Relaxed point defects in SrPdO3 (Pnma)

Each is one defect in a periodic cell, named by the atoms that it adds and removes. Nearby atoms may have rearranged, and its site needn't be the most stable one. Unless it was free, the lattice is the bulk crystal's, which may come from another functional.

Pd in place of one Sr atom (O48Pd17Sr15, charge +2), loosely relaxed in r2SCAN:
80
Lattice="0 0 11.1776 -5.5959 -7.9067 5.5888 5.5959 -7.9067 5.5888" pbc="T T T"
Sr -0.206 -2.015 2.814
O 1.163 -3.677 3.947
O -1.676 -3.705 4.482
O -0.004 -5.934 5.196
Pd 0.001 -0.008 5.479
Pd 0.018 -7.905 5.61
Sr -2.54 -5.982 5.595
Sr 3.046 -5.931 5.607
Pd 0.02 -3.946 5.613
O 0.055 -1.969 6.038
O -3.843 -7.768 6.647
O 1.733 -7.626 6.736
O 1.691 -4.254 6.76
O -1.226 -4.364 7.199
O -1.178 -7.586 7.253
O 4.705 -7.225 7.389
O -2.693 -9.888 7.924
O 2.916 -9.839 7.99
Sr 0.278 -5.956 8.31
Sr -0.222 -9.838 8.407
Pd -2.878 -7.93 8.39
Pd 2.891 -7.824 8.419
Pd -2.797 -3.98 8.359
Sr -0.268 -1.907 8.433
Pd 2.792 -3.984 8.469
O -3.27 -6.015 8.798
O 2.654 -5.909 8.9
O 1.202 -8.209 9.508
O 1.098 -3.62 9.498
O 1.192 -11.469 9.575
O -4.33 -8.46 9.638
O -1.628 -11.575 10.027
O 3.987 -8.284 10
O -1.66 -8.179 10.025
O -1.724 -3.725 10.025
O -0.023 -13.813 10.671
O -0.047 -5.92 10.729
Pd 0.01 -11.9 11.132
Sr 2.562 -9.839 11.107
Pd 0.058 -15.71 11.236
Sr -2.994 -9.896 11.187
Pd 0.009 -7.909 11.166
Sr -2.539 -5.963 11.225
Pd -0.016 -3.931 11.153
Sr 3.005 -5.943 11.269
O 0.03 -9.907 11.592
O -0.124 -1.912 11.574
O 1.622 -7.604 12.343
O -4.005 -7.54 12.336
O 1.634 -4.203 12.309
O 1.412 -12.437 12.479
O -1.142 -7.624 12.812
O 4.431 -7.593 12.758
O -1.149 -4.253 12.814
O -1.102 -12.247 13.014
O 2.78 -9.916 13.542
O -2.749 -9.896 13.591
Sr 0.217 -5.933 13.945
Pd 0.361 -13.364 13.974
Sr -0.252 -9.813 14.012
Pd -2.8 -7.909 13.951
Pd 2.808 -7.896 13.985
Pd -2.786 -3.954 13.954
O -2.811 -5.925 14.364
O 2.708 -5.924 14.363
O 1.025 -11.769 14.963
O -4.464 -8.183 15.117
O 1.189 -8.246 15.162
O -1.65 -11.445 15.629
O -1.639 -8.202 15.627
O 3.984 -8.15 15.61
O -0.148 -13.861 16.001
Pd -0.043 -11.857 16.725
Sr -3.115 -9.867 16.681
Sr 2.655 -9.837 16.778
O 0.178 -9.902 17.178
O 1.619 -12.21 17.887
O -1.148 -12.213 18.354
Sr 0.265 -13.873 19.47
Pd -2.78 -11.843 19.541
